Relaxed surfaces of VCuKRbTe4 (P2/c)

Miller indices refer to the conventional cell with roughly a = 5.9 Å, b = 12.8 Å, c = 7.7 Å, beta = 112.8°. A slab's termination, or an adsorbate's site, needn't be the most stable one. Unless it was free, the lattice is the bulk crystal's, which may come from another functional.

A (010) slab (2 Cu, 2 K, 2 Rb, 8 Te and 2 V atoms), relaxed in r2SCAN+rVV10:
16
Lattice="5.9427 0 0 3.0135 7.0923 0 0 0 25.6225" pbc="T T F"
Te 0.696 0.329 8.088
Te 3.782 3.218 8.088
K 6.717 5.319 8.146
Cu 2.239 1.773 9.564
V 5.21 1.773 9.553
Te 3.774 0.356 11.06
Te 6.647 3.19 11.06
Rb 3.746 5.319 11.387
Rb 5.21 1.773 14.235
Te 2.309 3.902 14.563
Te 5.183 6.736 14.563
V 3.746 5.319 16.07
Cu 6.717 5.319 16.058
K 2.239 1.773 17.476
Te 5.174 3.875 17.534
Te 8.26 6.764 17.534

A (010) slab (2 Cu, 2 K, 2 Rb, 8 Te and 2 V atoms), relaxed in r2SCAN+rVV10:
16
Lattice="5.9427 0 0 3.0135 7.0923 0 0 0 25.745" pbc="T T F"
Rb 5.21 1.773 8.065
Te 2.316 3.883 8.228
Te 5.176 6.755 8.228
V 3.746 5.319 9.708
Cu 6.717 5.319 9.692
Te 5.191 3.899 11.2
Te 8.243 6.739 11.2
K 2.239 1.773 11.396
K 6.717 5.319 14.349
Te 0.713 0.353 14.545
Te 3.765 3.193 14.545
V 5.21 1.773 16.037
Cu 2.239 1.773 16.053
Te 3.781 0.337 17.517
Te 6.64 3.209 17.517
Rb 3.746 5.319 17.68

A (011) slab (4 Cu, 4 K, 4 Rb, 16 Te and 4 V atoms), relaxed in r2SCAN+rVV10:
32
Lattice="5.9427 0 0 3.0135 14.5533 0 0 0 26.6447" pbc="T T F"
Te 5.341 2.438 8.128
Rb 6.761 5.993 8.113
Te 6.587 9.962 8.235
K 8.207 13.259 8.373
Te 3.781 7.306 9.61
Te 5.259 14.46 9.716
Cu 3.778 1.953 10.106
V 0.779 1.889 10.154
Cu 2.196 9.269 10.173
V 5.181 9.305 10.2
Te 2.2 3.877 10.762
Te 3.722 11.227 10.886
Te 5.26 1.281 12.107
Te 6.628 8.652 12.155
Rb 5.22 5.195 12.437
K 6.678 12.409 12.617
K 2.279 2.145 14.028
Rb 3.736 9.358 14.208
Te 2.328 5.902 14.49
Te 3.696 13.272 14.538
Te 5.234 3.327 15.758
Te 6.756 10.676 15.882
V 3.775 5.249 16.445
Cu 6.76 5.284 16.472
Cu 5.178 12.6 16.539
V 8.177 12.664 16.491
Te 3.697 0.094 16.928
Te 5.175 7.247 17.035
K 0.749 1.294 18.271
Te 2.369 4.591 18.409
Rb 2.195 8.56 18.532
Te 3.615 12.115 18.517

A (021) slab (6 Cu, 6 K, 6 Rb, 24 Te and 6 V atoms), relaxed in r2SCAN+rVV10:
48
Lattice="5.9427 0 0 0.0844 19.0447 0 0 0 31.8866" pbc="T T F"
Te 3.773 2.223 8.068
Rb 3.989 17.632 9.036
Te 0.886 4.346 9.93
V 2.337 2.299 10.073
Cu 5.295 2.274 10.127
Te 0.923 0.225 10.171
Te 2.365 14.453 10.285
K 3.834 5.775 11.164
K 2.204 11.032 11.586
Te 3.744 2.354 12.19
Cu 0.809 14.589 12.32
Te 0.631 7.798 12.448
V 3.753 14.549 12.377
Te 5.178 16.617 12.351
Te 5.215 12.521 12.555
Rb 2.274 18.356 13.53
Rb 0.789 3.812 13.737
Te 2.297 14.582 14.426
Cu 2.191 7.754 14.517
V 5.162 7.806 14.556
Te 3.707 9.843 14.587
Te 3.761 5.721 14.73
Te 5.262 0.637 15.304
K 0.739 11.532 15.904
K 5.288 15.992 15.982
Te 0.681 7.843 16.583
Te 2.182 2.759 17.157
V 0.78 0.674 17.331
Te 2.32 17.681 17.299
Cu 3.752 0.726 17.37
Te 3.73 12.943 17.46
Rb 5.154 4.668 18.15
Rb 3.753 9.168 18.357
Te 0.812 15.003 19.332
Te 5.312 0.682 19.439
Te 0.849 10.907 19.535
V 2.274 12.976 19.51
Cu 5.218 12.936 19.567
Te 2.198 6.126 19.697
K 3.823 16.492 20.3
K 2.109 2.705 20.723
Te 3.662 13.072 21.602
Te 5.02 8.255 21.715
Cu 0.648 6.206 21.76
V 3.606 6.181 21.813
Te 5.057 4.134 21.957
Rb 2.038 9.893 22.851
Te 2.17 6.257 23.818

A (031) slab (6 Cu, 6 K, 6 Rb, 24 Te and 6 V atoms), relaxed in r2SCAN+rVV10:
48
Lattice="5.9427 0 0 3.0979 24.7832 0 0 0 27.2333" pbc="T T F"
Te 3.667 0.038 7.971
Te 2.42 11.847 8.069
Te 5.235 14.468 9.309
Te 0.803 2.463 9.477
Rb 6.887 21.477 9.636
V 2.24 0.455 9.942
Cu 5.203 0.448 9.98
V 3.803 12.52 10.01
Cu 6.791 12.529 9.968
K 2.249 8.978 10.143
Rb 2.296 16.332 10.144
Te 3.913 23.219 10.429
K 3.766 4.051 10.615
Te 5.256 10.608 10.777
Te 5.381 18.386 11.361
Te 6.579 6.112 11.762
Te 3.661 0.833 12.006
Te 2.346 13.117 11.984
K 5.31 14.752 13.038
Te 8.23 20.789 13.028
Rb 0.733 2.424 13.345
Te 3.706 8.456 13.411
Cu 3.857 18.786 13.407
V 6.817 18.752 13.412
Cu 2.17 6.425 13.827
V 5.152 6.458 13.821
Te 2.321 16.755 13.823
Rb 5.294 22.787 13.888
Te 3.739 4.422 14.205
K 6.659 10.459 14.195
Te 3.681 12.094 15.249
Te 8.309 24.378 15.227
Te 5.391 19.099 15.471
Te 6.589 6.825 15.872
Te 6.714 14.603 16.457
K 8.204 21.159 16.618
Te 2.114 1.992 16.805
Rb 3.731 8.879 17.089
K 3.778 16.232 17.09
V 2.224 12.69 17.224
Cu 5.178 12.681 17.265
V 3.787 24.756 17.291
Cu 6.766 24.762 17.254
Rb 5.083 3.734 17.598
Te 5.224 22.748 17.756
Te 6.735 10.743 17.924
Te 3.607 13.363 19.165
Te 5.204 0.39 19.262
